BaSrSbCl (P4/mmm)

BaSrSbCl was derived from BaPbAsCl (Pmm2; itself a randomly generated crystal) by replacing Pb by Sr, then replacing As by Sb.

PBEsol: plane-wave DFT (our DFT code), gave the structure
HSE06: hybrid DFT (VASP), at the PBEsol geometry
PET-OMat-S: machine-learned potential, relaxed for itself
r2SCAN: meta-GGA DFT (our DFT code), relaxed for itself

Computing times, on virtual CPUs of a shared Intel Xeon (Granite Rapids) server
Method | k-points | One run
PBEsol (our DFT code) | 8×6×8 | 15 s on 1 CPU
r2SCAN (our DFT code) | 8×6×8 | 56 s on 1 CPU
HSE06 (VASP) | 4×3×4 | not given
PET-OMat-S | n/a | under 1 s on 1 CPU
One run is the wall time to compute the 4-atom cell from scratch, at fixed geometry with those k-points, plus any analysis of its bands, orbitals and charges, which differs between methods.

Tetragonal, P4/mmm (No. 123), with a = 4.618 Å, c = 6.643 Å
Cl 1c (1/2, 1/2, 0)
Sb 1b (0, 0, 1/2)
Ba 1a (0, 0, 0)
Sr 1d (1/2, 1/2, 1/2)

Ba has 4 Cl at 3.27 and 2 Sb at 3.32 Å; Sr has 2 Cl at 3.32 and 4 Sb at 3.27 Å.

At 0 K, PBEsol finds no imaginary vibration at the zone centre, though PET-OMat-S finds a vibration that is very soft or unstable.

Property | PBEsol | HSE06 | PET-OMat-S | r2SCAN
Band gap (eV) | 0.00 | 0.24 | n/a | n/a
Formation energy (eV/atom) | −1.602 | n/a | −1.620 | −1.856
Volume per atom (Å³) | 35.41 | n/a | 37.77 | 37.18
Bulk modulus (GPa) | 31 | n/a | 28 | 31
Shear modulus (GPa) | 18 | n/a | 15 | 19
Debye temperature from elasticity (K) | 200 | n/a | 190 | 209
Highest TO phonon at Γ (cm⁻¹) | 133 | n/a | 121 | 127

It has no band gap in PBEsol.